Relaxed surfaces of WB2 (P63/mmc)

Miller indices refer to the conventional cell with roughly a = 2.9 Å, c = 7.7 Å. A slab's termination, or an adsorbate's site, needn't be the most stable one. Unless it was free, the lattice is the bulk crystal's, which may come from another functional.

A (10-10) slab (12 B and 6 W atoms), relaxed in RPBE:
18
Lattice="2.9442 0 0 0 7.7839 0 0 0 20.6895" pbc="T T F"
W 1.472 1.946 7.556
B 1.472 4.241 7.607
B 1.472 7.435 7.607
B 0 0.323 8.057
B 0 3.569 8.057
W 0 5.838 8.245
W 0 1.946 9.913
B 0 4.237 9.952
B 0 7.439 9.952
B 1.472 0.345 10.737
B 1.472 3.547 10.737
W 1.472 5.838 10.777
W 1.472 1.946 12.445
B 1.472 4.215 12.633
B 1.472 7.461 12.633
B 0 0.349 13.083
B 0 3.543 13.083
W 0 5.838 13.133

A (10-10) slab with N added as an adsorbate (24 B, 1 N and 12 W atoms), relaxed in RPBE with the first 18 atoms held:
37
Lattice="5.8885 0 0 0 7.7839 0 0 0 20.6895" pbc="T T F"
W 1.472 1.946 6.306
W 4.416 1.946 6.306
B 1.472 4.241 6.357
B 4.416 4.241 6.357
B 1.472 7.435 6.357
B 4.416 7.435 6.357
B 0 0.323 6.807
B 2.944 0.323 6.807
B 0 3.569 6.807
B 2.944 3.569 6.807
W 0 5.838 6.995
W 2.944 5.838 6.995
W 0 1.946 8.663
W 2.944 1.946 8.663
B 0 4.237 8.702
B 2.944 4.237 8.702
B 0 7.439 8.702
B 2.944 7.439 8.702
B 1.472 0.33 9.51
B 4.416 0.317 9.498
B 1.472 3.562 9.51
B 4.416 3.575 9.498
W 1.472 5.838 9.512
W 4.416 5.838 9.529
W 1.472 1.946 11.203
W 4.416 1.946 11.173
B 4.416 4.203 11.232
B 4.416 7.473 11.232
B 1.472 4.241 11.413
B 1.472 7.435 11.413
B 2.954 0.353 11.825
B 5.879 0.353 11.825
B 2.954 3.539 11.825
B 5.879 3.539 11.825
W 2.997 5.838 12.065
W 5.836 5.838 12.065
N 4.416 5.838 13.356

A (10-10) slab with N added as an adsorbate (24 B, 1 N and 12 W atoms), relaxed in RPBE with the first 18 atoms held:
37
Lattice="5.8885 0 0 0 7.7839 0 0 0 20.6895" pbc="T T F"
W 1.472 1.946 6.306
W 4.416 1.946 6.306
B 1.472 4.241 6.357
B 4.416 4.241 6.357
B 1.472 7.435 6.357
B 4.416 7.435 6.357
B 0 0.323 6.807
B 2.944 0.323 6.807
B 0 3.569 6.807
B 2.944 3.569 6.807
W 0 5.838 6.995
W 2.944 5.838 6.995
W 0 1.946 8.663
W 2.944 1.946 8.663
B 0 4.237 8.702
B 2.944 4.237 8.702
B 0 7.439 8.702
B 2.944 7.439 8.702
B 1.471 0.333 9.48
B 4.417 0.333 9.48
B 1.471 3.559 9.48
B 4.417 3.559 9.48
W 1.462 5.838 9.579
W 4.427 5.838 9.579
W 1.533 1.946 11.141
W 4.356 1.946 11.141
B 1.433 4.195 11.418
B 4.456 4.195 11.418
B 1.433 7.481 11.418
B 4.456 7.481 11.418
B 2.944 0.325 11.803
B 2.944 3.567 11.803
W 2.944 5.838 11.907
W 0 5.838 12.03
B 0 0.509 12.141
B 0 3.383 12.141
N 0 1.946 12.685

A (10-10) slab with O added as an adsorbate (24 B, 1 O and 12 W atoms), relaxed in RPBE with the first 18 atoms held:
37
Lattice="5.8885 0 0 0 7.7839 0 0 0 20.6895" pbc="T T F"
W 1.472 1.946 6.306
W 4.416 1.946 6.306
B 1.472 4.241 6.357
B 4.416 4.241 6.357
B 1.472 7.435 6.357
B 4.416 7.435 6.357
B 0 0.323 6.807
B 2.944 0.323 6.807
B 0 3.569 6.807
B 2.944 3.569 6.807
W 0 5.838 6.995
W 2.944 5.838 6.995
W 0 1.946 8.663
W 2.944 1.946 8.663
B 0 4.237 8.702
B 2.944 4.237 8.702
B 0 7.439 8.702
B 2.944 7.439 8.702
B 1.472 0.33 9.508
B 4.416 0.321 9.504
B 1.472 3.562 9.508
B 4.416 3.571 9.504
W 1.472 5.838 9.514
W 4.416 5.838 9.533
W 1.472 1.946 11.194
W 4.416 1.946 11.195
B 4.416 4.206 11.239
B 4.416 7.47 11.239
B 1.472 4.25 11.365
B 1.472 7.426 11.365
B 2.947 0.347 11.828
B 5.885 0.347 11.828
B 2.947 3.545 11.828
B 5.885 3.545 11.828
W 2.977 5.838 12.052
W 5.855 5.838 12.052
O 4.416 5.838 13.376

A (10-10) slab with O added as an adsorbate (24 B, 1 O and 12 W atoms), relaxed in RPBE with the first 18 atoms held:
37
Lattice="5.8885 0 0 0 7.7839 0 0 0 20.6895" pbc="T T F"
W 1.472 1.946 6.306
W 4.416 1.946 6.306
B 1.472 4.241 6.357
B 4.416 4.241 6.357
B 1.472 7.435 6.357
B 4.416 7.435 6.357
B 0 0.323 6.807
B 2.944 0.323 6.807
B 0 3.569 6.807
B 2.944 3.569 6.807
W 0 5.838 6.995
W 2.944 5.838 6.995
W 0 1.946 8.663
W 2.944 1.946 8.663
B 0 4.237 8.702
B 2.944 4.237 8.702
B 0 7.439 8.702
B 2.944 7.439 8.702
B 1.479 0.323 9.498
B 4.41 0.323 9.498
B 1.479 3.569 9.498
B 4.41 3.569 9.498
W 1.47 5.838 9.504
W 4.418 5.838 9.504
W 1.465 1.946 11.19
W 4.424 1.946 11.19
B 1.468 4.238 11.326
B 4.421 4.238 11.326
B 1.468 7.438 11.326
B 4.421 7.438 11.326
B 2.944 0.36 11.741
B 2.944 3.531 11.741
B 0 0.33 11.853
B 0 3.561 11.853
W 0 5.838 11.86
W 2.944 5.838 12.268
O 2.944 5.838 14.003
